Relaxed surfaces of MnSb2 (Pnnm)

Miller indices refer to the conventional cell with roughly a = 6.0 Å, b = 6.6 Å, c = 3.2 Å. A slab's termination, or an adsorbate's site, needn't be the most stable one. Unless it was free, the lattice is the bulk crystal's, which may come from another functional.

A (101) slab with H added as an adsorbate (1 H, 12 Mn and 24 Sb atoms, net moment 0.6 μB), relaxed in r2SCAN with the first 20 atoms held:
37
Lattice="9.5932 0 0 -0.0962 9.6245 0 0 0 21.8342" pbc="T T F"
Sb 4.042 2.124 5.85
Sb 8.791 6.937 5.85
Sb 7.494 0.761 6
Sb 2.649 5.574 6
Mn 6.434 3.14 6.6
Mn 1.59 7.952 6.6
Mn 1.685 3.143 6.653
Mn 6.434 7.955 6.653
Sb 8.877 4.329 6.998
Sb 4.032 9.141 6.998
Sb 0.499 0.71 7.094
Sb 5.247 5.522 7.094
Sb 6.194 2.053 9.081
Sb 2.682 3.372 9.122
Sb 1.349 6.866 9.081
Sb 7.431 8.185 9.122
Mn 0.268 4.469 9.667
Mn 5.065 4.469 9.667
Mn 0.22 9.281 9.667
Mn 5.016 9.281 9.667
Sb 2.698 0.758 10.218
Sb 8.778 2.071 10.243
Sb 7.458 5.557 10.196
Sb 3.928 6.885 10.22
Sb 4.855 3.437 12.244
Sb 1.221 4.608 12.342
Sb 0.012 8.276 12.259
Sb 5.963 9.544 12.305
Mn 3.641 1.021 12.703
Mn 8.512 1.05 12.741
Mn 3.632 5.835 12.73
Mn 8.445 5.818 12.694
Sb 7.436 3.419 13.405
Sb 6.057 6.908 13.44
Sb 2.589 8.22 13.39
Sb 1.3 2.023 13.538
H 6.085 7.415 15.078

A (101) slab with N added as an adsorbate (12 Mn, 1 N and 24 Sb atoms, net moment 2.6 μB), relaxed in r2SCAN with the first 20 atoms held:
37
Lattice="9.5932 0 0 -0.0962 9.6245 0 0 0 21.8342" pbc="T T F"
Sb 4.042 2.124 5.85
Sb 8.791 6.937 5.85
Sb 7.494 0.761 6
Sb 2.649 5.574 6
Mn 6.434 3.14 6.6
Mn 1.59 7.952 6.6
Mn 1.685 3.143 6.653
Mn 6.434 7.955 6.653
Sb 8.877 4.329 6.998
Sb 4.032 9.141 6.998
Sb 0.499 0.71 7.094
Sb 5.247 5.522 7.094
Sb 6.194 2.053 9.081
Sb 2.682 3.372 9.122
Sb 1.349 6.866 9.081
Sb 7.431 8.185 9.122
Mn 0.268 4.469 9.667
Mn 5.065 4.469 9.667
Mn 0.22 9.281 9.667
Mn 5.016 9.281 9.667
Sb 2.704 0.756 10.218
Sb 7.445 5.58 10.185
Sb 3.934 6.881 10.257
Sb 8.727 2.119 10.397
Sb 4.856 3.332 12.179
Sb 0.07 8.221 12.219
Sb 1.311 4.533 12.316
Sb 6.068 9.344 12.357
Mn 8.509 5.752 12.647
Mn 3.72 0.891 12.688
Mn 3.753 5.74 12.729
Sb 7.605 3.155 12.93
Mn 8.544 0.717 13.224
Sb 2.652 8.095 13.384
Sb 1.353 1.936 13.522
Sb 6.146 6.742 13.493
N 8.36 0.288 14.665

A (101) slab with N added as an adsorbate (12 Mn, 1 N and 24 Sb atoms, net moment 0.8 μB), relaxed in r2SCAN with the first 20 atoms held:
37
Lattice="9.5932 0 0 -0.0962 9.6245 0 0 0 21.8342" pbc="T T F"
Sb 4.042 2.124 5.85
Sb 8.791 6.937 5.85
Sb 7.494 0.761 6
Sb 2.649 5.574 6
Mn 6.434 3.14 6.6
Mn 1.59 7.952 6.6
Mn 1.685 3.143 6.653
Mn 6.434 7.955 6.653
Sb 8.877 4.329 6.998
Sb 4.032 9.141 6.998
Sb 0.499 0.71 7.094
Sb 5.247 5.522 7.094
Sb 6.194 2.053 9.081
Sb 2.682 3.372 9.122
Sb 1.349 6.866 9.081
Sb 7.431 8.185 9.122
Mn 0.268 4.469 9.667
Mn 5.065 4.469 9.667
Mn 0.22 9.281 9.667
Mn 5.016 9.281 9.667
Sb 2.699 0.756 10.241
Sb 7.454 5.566 10.201
Sb 3.927 6.88 10.226
Sb 8.766 2.062 10.267
Sb 4.788 3.515 12.246
Sb -0.014 8.279 12.205
Sb 1.258 4.578 12.294
Sb 5.944 9.404 12.416
Mn 8.525 5.802 12.597
Mn 3.664 1.045 12.718
Mn 3.577 5.896 12.725
Mn 8.467 1.045 12.78
Sb 2.517 8.278 13.393
Sb 1.3 2.024 13.511
Sb 7.161 3.751 13.787
N 7.243 5.832 13.875
Sb 5.621 7.076 14.134

A (101) slab (12 Mn and 24 Sb atoms), relaxed in r2SCAN with the first 20 atoms held:
36
Lattice="9.5932 0 0 -0.0962 9.6245 0 0 0 21.8342" pbc="T T F"
Sb 4.042 2.124 5.85
Sb 8.791 6.937 5.85
Sb 7.494 0.761 6
Sb 2.649 5.574 6
Mn 6.434 3.14 6.6
Mn 1.59 7.952 6.6
Mn 1.685 3.143 6.653
Mn 6.434 7.955 6.653
Sb 8.877 4.329 6.998
Sb 4.032 9.141 6.998
Sb 0.499 0.71 7.094
Sb 5.247 5.522 7.094
Sb 6.194 2.053 9.081
Sb 2.682 3.372 9.122
Sb 1.349 6.866 9.081
Sb 7.431 8.185 9.122
Mn 0.268 4.469 9.667
Mn 5.065 4.469 9.667
Mn 0.22 9.281 9.667
Mn 5.016 9.281 9.667
Sb 2.696 0.759 10.215
Sb 8.782 2.069 10.249
Sb 7.444 5.572 10.214
Sb 3.937 6.882 10.25
Sb 4.898 3.401 12.23
Sb 0.056 8.215 12.232
Sb 1.262 4.593 12.327
Sb 6.01 9.407 12.328
Mn 3.704 0.97 12.682
Mn 8.549 0.976 12.726
Mn 3.705 5.785 12.726
Mn 8.456 5.78 12.677
Sb 7.489 3.35 13.34
Sb 2.647 8.161 13.34
Sb 1.349 1.989 13.483
Sb 6.101 6.797 13.472
